Relaxed surfaces of LaIr2Ge2 (I4/mmm)

Miller indices refer to the conventional cell with roughly a = 4.2 Å, c = 10.4 Å. A slab's termination, or an adsorbate's site, needn't be the most stable one. Unless it was free, the lattice is the bulk crystal's, which may come from another functional.

A (001) slab (12 Ge, 12 Ir and 6 La atoms), relaxed in r2SCAN:
30
Lattice="5.9353 0 0 0 5.9353 0 0 0 31.5893" pbc="T T F"
La 0 0 8.282
Ge 2.968 0 9.133
Ge 0 2.968 9.136
Ir 1.513 1.51 10.507
Ir 4.423 1.51 10.507
Ir 1.513 4.425 10.507
Ir 4.423 4.425 10.507
Ge 0 0 11.729
Ge 2.968 2.968 11.873
La 2.968 0 13.172
La 0 2.968 13.153
Ge 0 0 14.476
Ge 2.968 2.968 14.493
Ir 1.476 1.484 15.795
Ir 4.46 1.484 15.795
Ir 1.476 4.451 15.795
Ir 4.46 4.451 15.795
Ge 2.968 0 17.097
Ge 0 2.968 17.113
La 0 0 18.437
La 2.968 2.968 18.417
Ge 2.968 0 19.716
Ge 0 2.968 19.861
Ir 1.513 1.457 21.082
Ir 4.423 1.457 21.082
Ir 1.513 4.478 21.082
Ir 4.423 4.478 21.082
Ge 0 0 22.453
Ge 2.968 2.968 22.456
La 0 2.968 23.307

A (001) slab (6 Ge, 6 Ir and 3 La atoms), relaxed in r2SCAN with the first 5 atoms held:
15
Lattice="4.1969 0 0 0 4.1969 0 0 0 30.2374" pbc="T T F"
La 2.098 2.098 13.136
Ge 0 0 14.488
Ir 2.098 0 15.795
Ir 0 2.098 15.795
Ge 2.098 2.098 17.101
La 0 0 8.154
Ge 2.098 2.098 9.088
Ir 2.098 0 10.476
Ir 0 2.098 10.476
Ge 0 0 11.839
La 0 0 18.431
Ge 2.098 2.098 19.809
Ir 2.098 0 21.025
Ir 0 2.098 21.025
Ge 0 0 22.319

A (103) slab (12 Ge, 12 Ir and 6 La atoms), relaxed in r2SCAN:
30
Lattice="4.1969 0 0 -2.0984 8.2399 0 0 0 30.5332" pbc="T T F"
Ge 0 7.568 8.181
Ir 2.098 1.768 8.336
Ge 0 2.821 8.443
La 2.098 5.275 8.608
Ir 0 0.135 9.219
Ir 0 6.781 10.594
Ge 0 4.335 10.849
La 2.098 1.901 11.144
Ge 2.098 7.613 11.545
Ir 2.098 5.156 11.892
Ir 0 3.557 13.235
Ge 0 1.12 13.59
La 0 6.87 13.917
Ge 2.098 4.392 14.229
Ir 2.098 1.949 14.604
Ir 0 0.325 15.929
Ge 2.098 6.123 16.305
La 0 3.644 16.617
Ge 2.098 1.154 16.943
Ir 0 6.957 17.298
Ir 2.098 5.359 18.642
Ge 2.098 2.901 18.988
La 0 0.374 19.389
Ge 0 6.18 19.684
Ir 0 3.734 19.94
Ir 2.098 2.14 21.314
La 2.098 5.239 21.925
Ge 0 7.693 22.09
Ir 0 0.507 22.197
Ge 0 2.946 22.352

A (105) slab (24 Ge, 24 Ir and 12 La atoms), relaxed in r2SCAN:
60
Lattice="8.3937 0 0 -2.0984 11.7622 0 0 0 27.0217" pbc="T T F"
Ge 6.217 2.448 8.144
La 0.002 0.299 8.192
Ge 2.18 2.447 8.15
Ir 2.036 4.812 8.768
Ir 6.36 4.811 8.76
Ge 0.001 5.967 8.989
Ge 4.198 5.66 9.102
Ir -0.001 3.043 9.265
Ir 4.2 3.04 9.384
La 2.103 8.084 9.861
La 6.287 8.066 9.858
Ge 0.019 10.43 9.896
Ge 4.177 10.44 9.899
Ir 2.149 1.13 10.278
Ir 6.251 1.134 10.272
Ir 6.296 11.03 11.152
Ir 2.098 11.071 11.161
Ge 0.002 1.718 11.314
Ge 4.201 1.757 11.442
La 2.092 4.324 11.531
La 6.301 4.329 11.539
Ge -0.008 6.779 11.83
Ge 4.204 6.759 11.844
Ir -0.019 9.234 12.106
Ir 4.215 9.219 12.103
Ir 2.099 7.311 13.015
Ir 6.295 7.331 13.041
Ge 2.097 9.763 13.229
Ge 6.295 9.788 13.294
La 2.062 0.536 13.516
La 6.332 0.526 13.506
Ge 0 3.037 13.728
Ge 4.198 3.061 13.792
Ir 0 5.494 13.981
Ir 4.197 5.513 14.006
Ir 2.081 3.605 14.918
Ir 6.314 3.591 14.915
Ge 6.303 6.046 15.191
Ge 2.091 6.065 15.178
La -0.006 8.495 15.483
La 4.203 8.501 15.49
Ge 2.094 11.067 15.58
Ge 6.294 11.107 15.708
Ir -0.001 1.795 15.869
Ir 4.198 1.754 15.86
Ir 0.045 11.691 16.75
Ir 4.147 11.695 16.744
Ge 2.119 2.384 17.123
Ge 6.276 2.395 17.125
La 4.192 4.741 17.161
La 0.008 4.758 17.164
Ir 2.096 9.784 17.638
Ir 6.296 9.781 17.757
Ge 2.097 7.165 17.919
Ge 6.294 6.857 18.033
Ir -0.064 8.014 18.261
Ir 4.259 8.012 18.254
La -0.002 0.763 18.829
Ge 0.078 10.377 18.878
Ge 4.115 10.377 18.871

A (104) slab (20 Ge, 20 Ir and 10 La atoms), relaxed in r2SCAN with the first 15 atoms held:
50
Lattice="4.1969 0 0 0 19.8715 0 0 0 26.8683" pbc="T T F"
Ir 2.098 4.267 12.311
Ge 2.098 6.739 12.292
La 0 9.235 12.311
Ge 2.098 11.731 12.331
Ir 2.098 14.203 12.311
Ir 0 2.494 13.434
Ir 0 12.43 13.434
Ge 0 14.902 13.415
La 2.098 17.398 13.434
Ge 0 0.023 13.453
Ge 2.098 3.193 14.538
Ir 2.098 0.722 14.557
La 0 5.689 14.557
Ge 2.098 8.186 14.576
Ir 2.098 10.657 14.557
Ge 2.098 18.853 8.006
Ir 2.098 1.411 8.266
Ge 0 2.354 8.595
Ge 0 7.126 8.951
La 2.098 4.793 9.076
Ir 0 19.598 9.081
Ir 0 9.518 9.49
Ge 2.098 10.534 9.748
Ge 2.098 15.273 10.02
Ir 2.098 7.787 10.094
La 0 12.914 10.191
Ir 2.098 17.737 10.167
La 2.098 1.106 11.095
Ge 0 3.58 11.176
Ir 0 6.035 11.236
Ir 0 15.944 11.208
Ge 0 18.399 11.184
Ir 0 8.886 15.623
Ge 0 11.343 15.693
La 2.098 13.812 15.73
Ge 0 16.384 15.667
Ir 0 18.86 15.677
La 0 2.087 16.643
Ir 2.098 7.128 16.767
Ir 2.098 17.089 16.755
Ge 2.098 19.59 16.884
Ge 2.098 4.41 17.138
Ir 0 5.403 17.402
La 2.098 10.118 17.796
Ge 0 7.797 17.906
Ir 0 15.298 17.879
Ge 0 12.488 18.281
Ir 2.098 13.547 18.515
La 0 18.161 18.749
Ge 2.098 15.93 19.04
